Relaxed structures from a DFT study of Si on W's site at the coherent twin boundary on (112) in W (Im-3m)

They can include metastable forms and reference structures, such as a clean host or a free molecule. Learned potentials proposed many of the starting structures, and made any amorphous part.

A guest at one site (SiW167), relaxed in r2SCAN with the slip held:
168
Lattice="0 -8.9631 0 8.2331 4.4815 0 0 0 36.4246" pbc="T T T"
W 0.914 -6.722 1.218
W 3.66 -6.722 1.221
W 0.915 -2.241 1.22
W 3.659 -2.241 1.22
W 6.404 -2.241 1.22
W 6.404 2.241 1.221
W 0.003 -4.481 2.517
W 2.748 -4.482 2.514
W 5.492 -4.479 2.515
W 0.003 -0.001 2.517
W 2.748 0 2.514
W 5.492 -0.002 2.515
W 1.834 -6.722 3.81
W 1.838 -2.241 3.815
W 4.58 -2.241 3.814
W 7.327 -2.241 3.811
W 4.581 2.241 3.818
W 7.325 2.241 3.809
W 0.926 -4.479 5.094
W 3.672 -4.482 5.096
W 6.417 -4.478 5.102
W 0.926 -0.002 5.094
W 3.672 0.001 5.096
W 6.417 -0.003 5.102
W 0.015 -6.722 6.419
W 2.74 -6.722 6.389
W 0.002 -2.241 6.399
W 2.741 -2.241 6.403
W 5.487 -2.241 6.395
W 5.499 2.241 6.398
W 1.823 -4.494 7.661
W 4.573 -4.489 7.658
W 7.326 -4.472 7.67
W 1.823 0.012 7.661
W 4.573 0.007 7.658
W 7.326 -0.009 7.67
Si 0.886 -6.722 9.022
W 3.628 -6.722 9.022
W 0.893 -2.241 9.022
W 3.668 -2.241 9.022
W 6.37 -2.241 9.022
W 6.385 2.241 9.022
W 1.823 -4.494 10.383
W 4.573 -4.489 10.386
W 7.326 -4.472 10.374
W 1.823 0.012 10.383
W 4.573 0.007 10.386
W 7.326 -0.009 10.374
W 0.015 -6.722 11.626
W 0.002 -2.241 11.646
W 2.741 -2.241 11.642
W 5.499 2.241 11.646
W 2.74 -6.722 11.656
W 5.487 -2.241 11.65
W 3.672 -4.482 12.949
W 6.417 -4.478 12.943
W 3.672 0.001 12.949
W 6.417 -0.003 12.943
W 0.926 -4.479 12.951
W 0.926 -0.002 12.951
W 1.834 -6.722 14.235
W 1.838 -2.241 14.23
W 4.58 -2.241 14.231
W 7.327 -2.241 14.234
W 4.581 2.241 14.227
W 7.325 2.241 14.235
W 0.003 -4.481 15.527
W 2.748 -4.482 15.531
W 5.492 -4.479 15.53
W 0.003 -0.001 15.527
W 2.748 0 15.531
W 5.492 -0.002 15.53
W 0.914 -6.722 16.826
W 3.66 -6.722 16.824
W 0.915 -2.241 16.824
W 3.659 -2.241 16.825
W 6.404 -2.241 16.824
W 6.404 2.241 16.824
W 1.828 -4.482 18.12
W 4.573 -4.482 18.121
W 7.317 -4.482 18.121
W 1.828 0 18.12
W 4.573 0 18.121
W 7.317 0 18.121
W 2.742 -6.722 19.417
W 2.741 -2.241 19.417
W 5.486 -2.241 19.416
W 8.23 -2.241 19.416
W 5.485 2.241 19.418
W 8.231 2.241 19.417
W 0.91 -4.481 20.713
W 3.654 -4.482 20.713
W 6.399 -4.482 20.713
W 0.91 0 20.713
W 3.654 0 20.713
W 6.399 0.001 20.713
W 1.822 -6.722 22.01
W 1.823 -2.241 22.01
W 4.567 -2.241 22.01
W 7.311 -2.241 22.01
W 4.567 2.241 22.01
W 7.311 2.241 22.01
W 2.734 -4.482 23.297
W 5.479 -4.482 23.298
W 8.223 -4.481 23.298
W 2.734 0 23.297
W 5.479 0 23.298
W 8.223 0 23.298
W 0.918 -6.722 24.599
W 3.661 -6.722 24.599
W 0.918 -2.241 24.598
W 3.662 -2.241 24.599
W 6.406 -2.241 24.599
W 6.406 2.241 24.598
W 1.827 -4.481 25.864
W 4.571 -4.482 25.863
W 7.316 -4.482 25.864
W 1.827 0 25.864
W 4.571 0 25.863
W 7.316 0 25.864
W 0.021 -6.722 27.235
W 2.766 -6.722 27.235
W 0.021 -2.241 27.235
W 2.765 -2.241 27.235
W 5.51 -2.241 27.235
W 5.509 2.241 27.235
W 1.827 -4.481 28.605
W 4.571 -4.482 28.606
W 7.316 -4.482 28.606
W 1.827 0 28.605
W 4.571 0 28.606
W 7.316 0 28.606
W 0.918 -6.722 29.87
W 3.661 -6.722 29.87
W 0.918 -2.241 29.871
W 3.662 -2.241 29.87
W 6.406 -2.241 29.87
W 6.406 2.241 29.871
W 2.734 -4.482 31.172
W 5.479 -4.482 31.171
W 8.223 -4.481 31.171
W 2.734 0 31.172
W 5.479 0 31.171
W 8.223 0 31.171
W 1.822 -6.722 32.459
W 1.823 -2.241 32.459
W 4.567 -2.241 32.46
W 7.311 -2.241 32.459
W 4.567 2.241 32.46
W 7.311 2.241 32.459
W 0.91 -4.481 33.756
W 3.654 -4.482 33.756
W 6.399 -4.482 33.756
W 0.91 0 33.756
W 3.654 0 33.756
W 6.399 0.001 33.756
W 2.742 -6.722 35.052
W 2.741 -2.241 35.052
W 5.486 -2.241 35.053
W 8.23 -2.241 35.053
W 5.485 2.241 35.052
W 8.231 2.241 35.053
W 1.828 -4.482 36.349
W 4.573 -4.482 36.348
W 7.317 -4.482 36.348
W 1.828 0 36.349
W 4.573 0 36.348
W 7.317 0 36.348

A guest at one site (SiW167), relaxed in r2SCAN with the slip held:
168
Lattice="0 -8.9631 0 8.2331 4.4815 0 0 0 36.4246" pbc="T T T"
W 0.916 -6.722 1.223
W 3.661 -6.723 1.223
W 0.916 -2.241 1.223
W 3.661 -2.24 1.223
W 6.407 -2.242 1.224
W 6.407 2.242 1.224
W 0.003 -4.482 2.515
W 2.749 -4.482 2.521
W 5.492 -4.482 2.52
W 0.007 0 2.519
W 2.747 0 2.514
W 5.486 0 2.53
W 1.839 -6.718 3.815
W 1.839 -2.245 3.815
W 4.584 -2.236 3.812
W 7.324 -2.239 3.813
W 4.584 2.236 3.812
W 7.324 2.239 3.813
W 0.92 -4.482 5.098
W 3.675 -4.482 5.098
W 6.408 -4.482 5.099
W 0.922 0 5.096
W 3.653 0 5.131
W 6.431 0 5.105
W 0.01 -6.748 6.411
W 2.747 -6.715 6.396
W 0.01 -2.215 6.411
W 2.747 -2.248 6.396
W 5.489 -2.237 6.397
W 5.489 2.237 6.397
W 1.834 -4.482 7.645
Si 1.849 0 7.595
W 4.602 -4.482 7.659
W 7.315 -4.482 7.658
W 4.589 0 7.664
W 7.322 0 7.661
W 0.901 -6.726 9.016
W 3.644 -6.723 9.004
W 0.901 -2.237 9.016
W 3.644 -2.24 9.004
W 6.392 -2.242 9.031
W 6.392 2.242 9.031
W 1.828 0 10.29
W 1.825 -4.482 10.376
W 4.565 -4.482 10.383
W 7.314 -4.482 10.399
W 4.59 0 10.389
W 7.333 0 10.388
W 0.001 -6.726 11.644
W 2.743 -6.726 11.645
W 0.001 -2.237 11.644
W 2.743 -2.237 11.645
W 5.487 -2.24 11.651
W 5.487 2.24 11.651
W 0.926 -4.482 12.944
W 3.663 -4.482 12.939
W 0.926 0 12.924
W 3.659 0 12.929
W 6.415 0 12.95
W 6.409 -4.482 12.95
W 1.837 -6.723 14.229
W 1.837 -2.24 14.229
W 4.58 -2.239 14.233
W 7.327 -2.243 14.232
W 4.58 2.239 14.233
W 7.327 2.243 14.232
W 0.004 -4.482 15.531
W 2.748 -4.482 15.527
W 5.491 -4.482 15.529
W 0.005 0 15.528
W 2.745 0 15.526
W 5.49 0 15.525
W 0.916 -6.723 16.824
W 3.66 -6.724 16.824
W 0.916 -2.24 16.824
W 3.66 -2.24 16.824
W 6.406 -2.241 16.826
W 6.406 2.241 16.826
W 1.831 -4.482 18.121
W 4.574 -4.482 18.12
W 7.319 -4.482 18.119
W 1.831 0 18.12
W 4.574 0 18.12
W 7.318 0 18.12
W 0 -6.722 19.417
W 2.744 -6.723 19.416
W 0 -2.241 19.417
W 2.744 -2.241 19.416
W 5.488 -2.241 19.417
W 5.488 2.241 19.417
W 0.912 -4.482 20.713
W 3.656 -4.482 20.713
W 6.401 -4.482 20.713
W 0.912 0 20.713
W 3.656 0 20.713
W 6.401 0 20.713
W 1.824 -6.722 22.011
W 1.824 -2.241 22.011
W 4.568 -2.241 22.01
W 7.313 -2.241 22.01
W 4.568 2.241 22.01
W 7.313 2.241 22.01
W 2.735 -4.482 23.298
W 5.48 -4.482 23.298
W 8.224 -4.482 23.298
W 2.735 0 23.298
W 5.479 0 23.298
W 8.223 0 23.298
W 0.917 -6.723 24.599
W 3.661 -6.722 24.6
W 0.917 -2.241 24.599
W 3.661 -2.241 24.6
W 6.405 -2.241 24.599
W 6.405 2.241 24.599
W 1.825 -4.482 25.865
W 4.569 -4.482 25.865
W 7.313 -4.482 25.865
W 1.825 0 25.865
W 4.569 0 25.865
W 7.314 0 25.865
W 0.013 -6.723 27.236
W 2.757 -6.722 27.236
W 0.013 -2.24 27.236
W 2.757 -2.241 27.236
W 5.504 -2.24 27.237
W 5.504 2.24 27.237
W 1.822 -4.482 28.608
W 4.567 -4.482 28.608
W 7.311 -4.482 28.607
W 1.821 0 28.608
W 4.567 0 28.607
W 7.311 0 28.609
W 0.914 -6.722 29.873
W 3.658 -6.722 29.872
W 0.914 -2.241 29.873
W 3.658 -2.241 29.872
W 6.402 -2.24 29.873
W 6.402 2.24 29.873
W 2.732 -4.482 31.174
W 5.476 -4.482 31.174
W 8.221 -4.482 31.175
W 2.732 0 31.174
W 5.475 0 31.174
W 8.221 0 31.174
W 1.821 -6.722 32.462
W 1.821 -2.241 32.462
W 4.566 -2.241 32.463
W 7.31 -2.24 32.461
W 4.566 2.241 32.463
W 7.31 2.24 32.461
W 0.91 -4.482 33.76
W 3.653 -4.482 33.759
W 6.399 -4.482 33.76
W 0.91 0 33.759
W 3.653 0 33.76
W 6.398 0 33.759
W 2.742 -6.723 35.057
W 2.742 -2.24 35.057
W 5.486 -2.24 35.055
W 8.231 -2.241 35.055
W 5.486 2.24 35.055
W 8.231 2.241 35.055
W 1.829 -4.482 36.351
W 4.573 -4.482 36.353
W 7.317 -4.482 36.351
W 1.829 0 36.355
W 4.575 0 36.352
W 7.315 0 36.353

A guest at one site (SiW167), relaxed in r2SCAN with the slip held:
168
Lattice="0 -8.9631 0 8.2331 4.4815 0 0 0 36.4246" pbc="T T T"
W 0.918 -6.722 1.213
W 3.655 -6.722 1.228
W 0.917 -2.241 1.222
W 3.661 -2.241 1.223
W 6.408 -2.241 1.227
W 6.404 2.241 1.218
W 0.006 -4.477 2.512
W 2.752 -4.485 2.51
W 5.489 -4.485 2.511
W 0.006 -0.005 2.512
W 2.752 0.004 2.51
W 5.489 0.003 2.511
W 1.824 -6.722 3.829
W 1.839 -2.241 3.81
W 4.575 -2.241 3.811
W 7.322 -2.241 3.791
W 4.597 2.241 3.816
W 7.317 2.241 3.807
W 0.928 -4.469 5.081
W 3.667 -4.483 5.093
W 6.427 -4.459 5.106
W 0.928 -0.012 5.081
W 3.667 0.002 5.093
W 6.427 -0.023 5.106
Si 0 -6.722 6.376
W 2.756 -6.722 6.383
W 2.743 -2.241 6.397
W 5.477 -2.241 6.388
W 5.481 2.241 6.393
W 8.227 2.241 6.388
W 1.811 -4.504 7.632
W 1.811 0.023 7.632
W 4.578 -4.479 7.657
W 7.315 -4.484 7.653
W 4.578 -0.002 7.657
W 7.315 0.002 7.653
W 0.903 -6.722 9.003
W 3.645 -6.722 9.021
W 0.907 -2.241 9.02
W 3.629 -2.241 9.012
W 6.38 -2.241 9.011
W 6.394 2.241 9.009
W 1.838 -4.482 10.381
W 4.579 -4.485 10.389
W 7.327 -4.48 10.383
W 1.838 0.001 10.381
W 4.579 0.004 10.389
W 7.327 -0.001 10.383
W 0 -6.722 11.644
W 2.74 -6.722 11.647
W 5.493 -2.241 11.638
W 8.231 2.241 11.642
W 2.743 -2.241 11.651
W 5.49 2.241 11.652
W 0.926 -4.482 12.948
W 3.671 -4.48 12.948
W 6.417 -4.48 12.948
W 0.926 0.001 12.948
W 3.671 -0.001 12.948
W 6.417 -0.001 12.948
W 1.836 -6.722 14.235
W 1.835 -2.241 14.235
W 4.58 -2.241 14.237
W 7.325 -2.241 14.234
W 4.579 2.241 14.236
W 7.326 2.241 14.236
W 0.003 -4.482 15.534
W 2.748 -4.482 15.533
W 5.492 -4.481 15.532
W 0.003 0 15.534
W 2.748 0 15.533
W 5.492 0 15.532
W 0.915 -6.722 16.828
W 3.66 -6.722 16.828
W 0.916 -2.241 16.828
W 3.66 -2.241 16.827
W 6.404 -2.241 16.828
W 6.404 2.241 16.829
W 1.829 -4.482 18.124
W 4.573 -4.482 18.124
W 7.317 -4.481 18.124
W 1.829 0 18.124
W 4.573 0 18.124
W 7.317 0 18.124
W 2.742 -6.722 19.42
W 2.742 -2.241 19.42
W 5.486 -2.241 19.42
W 8.231 -2.241 19.42
W 5.486 2.241 19.42
W 8.231 2.241 19.42
W 0.91 -4.482 20.716
W 3.655 -4.482 20.716
W 6.399 -4.482 20.716
W 0.91 0 20.716
W 3.655 0 20.716
W 6.399 0 20.716
W 1.822 -6.722 22.012
W 1.823 -2.241 22.012
W 4.567 -2.241 22.013
W 7.311 -2.241 22.013
W 4.566 2.241 22.012
W 7.311 2.241 22.012
W 2.734 -4.482 23.3
W 5.478 -4.481 23.3
W 8.223 -4.482 23.3
W 2.734 0 23.3
W 5.478 0 23.3
W 8.223 0 23.3
W 0.916 -6.722 24.601
W 3.66 -6.722 24.601
W 0.916 -2.241 24.601
W 3.661 -2.241 24.601
W 6.404 -2.241 24.601
W 6.405 2.241 24.601
W 1.825 -4.481 25.866
W 4.569 -4.482 25.866
W 7.314 -4.481 25.866
W 1.825 0 25.866
W 4.569 0 25.866
W 7.314 0 25.866
W 0.015 -6.722 27.236
W 2.76 -6.722 27.237
W 0.017 -2.241 27.237
W 2.76 -2.241 27.236
W 5.505 -2.241 27.238
W 5.505 2.241 27.238
W 1.826 -4.482 28.607
W 4.571 -4.482 28.608
W 7.315 -4.482 28.608
W 1.826 0 28.607
W 4.571 0 28.608
W 7.315 0 28.608
W 0.918 -6.722 29.873
W 3.661 -6.722 29.873
W 0.918 -2.241 29.872
W 3.661 -2.241 29.873
W 6.406 -2.241 29.873
W 6.406 2.241 29.872
W 2.736 -4.481 31.173
W 5.479 -4.482 31.172
W 8.224 -4.482 31.172
W 2.736 0 31.173
W 5.479 0.001 31.172
W 8.224 0.001 31.172
W 1.822 -6.722 32.461
W 1.823 -2.241 32.461
W 4.568 -2.241 32.462
W 7.312 -2.241 32.459
W 4.568 2.241 32.461
W 7.312 2.241 32.461
W 0.913 -4.482 33.758
W 3.656 -4.482 33.757
W 6.401 -4.482 33.756
W 0.913 0.001 33.758
W 3.656 0 33.757
W 6.401 0 33.756
W 2.746 -6.722 35.055
W 0 -2.241 35.054
W 2.744 -2.241 35.054
W 5.488 -2.241 35.053
W 8.23 -2.241 35.057
W 5.487 2.241 35.056
W 1.831 -4.483 36.349
W 4.578 -4.479 36.35
W 1.831 0.001 36.349
W 4.578 -0.002 36.35
W 7.319 -4.481 36.35
W 7.319 0 36.35

A guest at one site (SiW167), relaxed in r2SCAN with the slip held:
168
Lattice="0 -8.9631 0 8.2331 4.4815 0 0 0 36.4246" pbc="T T T"
Si 0.917 -6.722 1.21
W 3.67 -6.722 1.212
W 0.916 -2.241 1.212
W 3.67 -2.241 1.214
W 6.398 -2.241 1.211
W 6.395 2.241 1.207
W 2.735 -4.502 2.491
W 5.496 -4.48 2.505
W 2.735 0.021 2.491
W 5.496 -0.001 2.505
W 8.231 0.012 2.504
W 8.231 4.47 2.504
W 1.835 -6.722 3.801
W 1.842 -2.241 3.796
W 4.564 -2.241 3.789
W 7.339 -2.241 3.775
W 4.584 2.241 3.796
W 7.325 2.241 3.791
W 0.923 -4.479 5.079
W 3.669 -4.478 5.082
W 6.41 -4.479 5.083
W 0.923 -0.003 5.079
W 3.669 -0.003 5.082
W 6.41 -0.003 5.083
W 2.738 -6.722 6.373
W 2.743 -2.241 6.38
W 5.494 -2.241 6.369
W 8.228 -2.241 6.383
W 5.487 2.241 6.374
W 8.231 2.241 6.376
W 1.834 -4.482 7.642
W 4.576 -4.484 7.641
W 7.321 -4.481 7.644
W 1.834 0 7.642
W 4.576 0.002 7.641
W 7.321 0 7.644
W 0.902 -6.722 9.012
W 3.648 -6.722 9.011
W 0.903 -2.241 9.015
W 3.648 -2.241 9.012
W 6.39 -2.241 9.012
W 6.392 2.241 9.014
W 1.836 -4.481 10.385
W 4.581 -4.482 10.386
W 7.325 -4.481 10.386
W 1.836 -0.001 10.385
W 4.581 0 10.386
W 7.325 -0.001 10.386
W 2.743 -6.722 11.649
W 5.488 -2.241 11.649
W 5.488 2.241 11.649
W -0.001 -6.722 11.65
W 2.744 -2.241 11.65
W 8.232 2.241 11.65
W 0.926 -4.482 12.951
W 3.67 -4.481 12.951
W 6.415 -4.481 12.952
W 0.926 0 12.951
W 3.67 0 12.951
W 6.415 0 12.952
W 1.837 -6.722 14.238
W 1.837 -2.241 14.239
W 4.581 -2.241 14.238
W 7.325 -2.241 14.238
W 4.581 2.241 14.238
W 7.325 2.241 14.238
W 0.004 -4.482 15.536
W 2.748 -4.481 15.536
W 5.493 -4.481 15.536
W 0.004 0 15.536
W 2.748 0 15.536
W 5.493 0 15.536
W 0.917 -6.722 16.831
W 3.661 -6.722 16.831
W 0.916 -2.241 16.831
W 3.661 -2.241 16.832
W 6.405 -2.241 16.832
W 6.405 2.241 16.831
W 1.83 -4.482 18.127
W 4.574 -4.482 18.127
W 7.319 -4.481 18.127
W 1.83 0 18.127
W 4.574 0 18.127
W 7.319 0 18.127
W 2.743 -6.722 19.423
W 2.743 -2.241 19.423
W 5.487 -2.241 19.423
W 8.232 -2.241 19.423
W 5.488 2.241 19.423
W 8.232 2.241 19.423
W 0.911 -4.481 20.719
W 3.655 -4.481 20.719
W 6.4 -4.482 20.719
W 0.911 0 20.719
W 3.655 0 20.719
W 6.4 0 20.719
W 1.823 -6.722 22.016
W 1.823 -2.241 22.016
W 4.567 -2.241 22.016
W 7.311 -2.241 22.016
W 4.567 2.241 22.016
W 7.311 2.241 22.016
W 2.733 -4.482 23.303
W 5.478 -4.482 23.303
W 8.222 -4.481 23.303
W 2.733 0 23.303
W 5.478 0 23.303
W 8.222 0 23.303
W 0.915 -6.722 24.605
W 3.659 -6.722 24.604
W 0.915 -2.241 24.605
W 3.659 -2.241 24.604
W 6.404 -2.241 24.605
W 6.404 2.241 24.604
W 1.823 -4.482 25.869
W 4.567 -4.482 25.869
W 7.311 -4.482 25.87
W 1.823 0 25.869
W 4.567 0 25.869
W 7.311 0.001 25.87
W 0.013 -6.722 27.242
W 2.756 -6.722 27.24
W 0.012 -2.241 27.242
W 2.756 -2.241 27.241
W 5.502 -2.241 27.241
W 5.5 2.241 27.24
W 1.824 -4.482 28.613
W 4.569 -4.482 28.61
W 7.314 -4.482 28.612
W 1.824 0 28.613
W 4.569 0 28.61
W 7.314 0.001 28.612
W 0.914 -6.722 29.88
W 3.662 -6.722 29.878
W 0.917 -2.241 29.878
W 3.661 -2.241 29.877
W 6.404 -2.241 29.878
W 6.404 2.241 29.88
W 2.736 -4.482 31.177
W 5.481 -4.48 31.179
W 8.224 -4.481 31.179
W 2.736 0.001 31.177
W 5.481 -0.002 31.179
W 8.224 0 31.179
W 1.825 -6.722 32.461
W 1.824 -2.241 32.468
W 4.566 -2.241 32.469
W 7.315 -2.241 32.471
W 4.562 2.241 32.475
W 7.312 2.241 32.464
W 0.914 -4.478 33.762
W 3.659 -4.485 33.758
W 6.399 -4.485 33.758
W 0.914 -0.003 33.762
W 3.659 0.003 33.758
W 6.399 0.003 33.758
W 8.232 -2.241 35.049
W 2.728 -6.722 35.077
W 2.743 -2.241 35.059
W 5.483 -2.241 35.054
W 5.504 2.241 35.06
W 8.226 2.241 35.053
W 1.834 -4.471 36.342
W 4.572 -4.482 36.342
W 1.834 -0.011 36.342
W 4.572 0.001 36.342
W 7.333 -4.461 36.357
W 7.333 -0.021 36.357

A guest at one site (SiW167), relaxed in r2SCAN with the slip held:
168
Lattice="0 -8.9631 0 8.2331 4.4815 0 0 0 36.4246" pbc="T T T"
W 0.91 -6.711 1.21
W 3.646 -6.743 1.196
W 0.91 -2.252 1.21
W 3.646 -2.22 1.196
W 6.407 -2.242 1.209
W 6.407 2.242 1.209
W 0.004 -4.482 2.495
W 2.753 -4.482 2.499
W 5.477 -4.482 2.493
W 0.018 0 2.476
W 2.746 0 2.504
W 5.496 0 2.498
W 1.833 -6.72 3.792
W 1.833 -2.243 3.792
W 4.58 -2.243 3.795
W 7.321 -2.243 3.796
W 4.58 2.243 3.795
W 7.321 2.243 3.796
W 0.924 -4.482 5.076
W 3.668 -4.482 5.08
W 6.418 -4.482 5.07
W 0.921 0 5.083
W 3.668 0 5.072
W 6.414 0 5.075
W 2.741 -6.723 6.377
W 2.741 -2.24 6.377
W 5.484 -2.24 6.379
W 8.229 -2.242 6.38
W 5.484 2.24 6.379
W 8.229 2.242 6.38
W 1.833 -4.482 7.644
W 4.579 -4.482 7.642
W 7.321 -4.482 7.643
W 1.838 0 7.637
W 4.577 0 7.644
W 7.322 0 7.644
W 0.904 -6.723 9.014
W 3.648 -6.722 9.016
W 0.904 -2.24 9.014
W 3.648 -2.241 9.016
W 6.392 -2.241 9.015
W 6.392 2.241 9.015
W 1.839 -4.482 10.388
W 4.582 -4.482 10.387
W 7.326 -4.482 10.387
W 1.838 0 10.386
W 4.583 0 10.387
W 7.328 0 10.387
W 0.001 -6.722 11.651
W 2.745 -6.723 11.651
W 0.001 -2.241 11.651
W 2.745 -2.24 11.651
W 5.49 -2.241 11.652
W 5.49 2.241 11.652
W 0.927 -4.482 12.953
W 3.671 -4.482 12.953
W 6.416 -4.482 12.952
W 0.927 0 12.952
W 3.672 0 12.952
W 6.416 0 12.953
W 1.837 -6.722 14.24
W 1.837 -2.241 14.24
W 4.582 -2.241 14.24
W 7.326 -2.241 14.24
W 4.582 2.241 14.24
W 7.326 2.241 14.24
W 0.005 -4.482 15.537
W 2.749 -4.482 15.537
W 5.493 -4.482 15.537
W 0.005 0 15.537
W 2.749 0 15.537
W 5.493 0 15.537
W 0.917 -6.722 16.833
W 3.661 -6.722 16.833
W 0.917 -2.241 16.833
W 3.661 -2.241 16.833
W 6.405 -2.241 16.833
W 6.405 2.241 16.833
W 1.83 -4.482 18.128
W 4.574 -4.482 18.128
W 7.318 -4.482 18.129
W 1.83 0 18.128
W 4.574 0 18.128
W 7.318 0 18.129
W 2.742 -6.722 19.424
W 2.742 -2.241 19.424
W 5.487 -2.241 19.424
W 8.231 -2.241 19.424
W 5.487 2.241 19.424
W 8.231 2.241 19.424
W 0.91 -4.482 20.72
W 3.654 -4.482 20.72
W 6.399 -4.482 20.72
W 0.91 0 20.72
W 3.654 0 20.72
W 6.399 0 20.72
W 1.822 -6.722 22.017
W 1.822 -2.241 22.017
W 4.566 -2.241 22.017
W 7.31 -2.241 22.017
W 4.566 2.241 22.017
W 7.31 2.241 22.017
W 2.732 -4.482 23.304
W 5.476 -4.482 23.304
W 8.221 -4.482 23.305
W 2.732 0 23.305
W 5.476 0 23.305
W 8.221 0 23.304
W 0.914 -6.723 24.606
W 3.658 -6.722 24.606
W 0.914 -2.24 24.606
W 3.658 -2.241 24.606
W 6.402 -2.241 24.605
W 6.402 2.241 24.605
W 1.82 -4.482 25.869
W 4.564 -4.482 25.87
W 7.309 -4.482 25.87
W 1.821 0 25.871
W 4.566 0 25.87
W 7.31 0 25.87
W 0.012 -6.722 27.241
W 2.756 -6.723 27.243
W 0.012 -2.241 27.241
W 2.756 -2.24 27.243
W 5.5 -2.241 27.241
W 5.5 2.241 27.241
W 1.826 -4.482 28.613
W 4.571 -4.482 28.613
W 7.316 -4.482 28.613
W 1.821 0 28.62
W 4.571 0 28.614
W 7.313 0 28.615
W 0.918 -6.723 29.88
W 3.663 -6.723 29.877
W 0.918 -2.24 29.88
W 3.663 -2.24 29.877
W 6.408 -2.242 29.878
W 6.408 2.242 29.878
W 2.736 -4.482 31.181
W 5.478 -4.482 31.182
W 8.224 -4.482 31.185
W 2.738 0 31.174
W 5.474 0 31.187
W 8.224 0 31.177
W 1.826 -6.72 32.465
W 1.826 -2.243 32.465
W 4.572 -2.238 32.461
W 7.312 -2.239 32.462
W 4.572 2.238 32.461
W 7.312 2.239 32.462
W 0.906 -4.482 33.758
W 3.655 -4.482 33.762
W 6.396 -4.482 33.759
W 0.913 0 33.753
W 3.641 0 33.781
W 6.416 0 33.764
W 2.749 -6.711 35.047
W 2.749 -2.252 35.047
W 5.485 -2.24 35.048
W 5.485 2.24 35.048
W 0.013 -6.743 35.061
W 0.013 -2.22 35.061
W 1.83 -4.482 36.341
W 4.583 -4.482 36.344
W 7.311 -4.482 36.341
Si 1.83 0 36.341
W 4.582 0 36.34
W 7.309 0 36.338
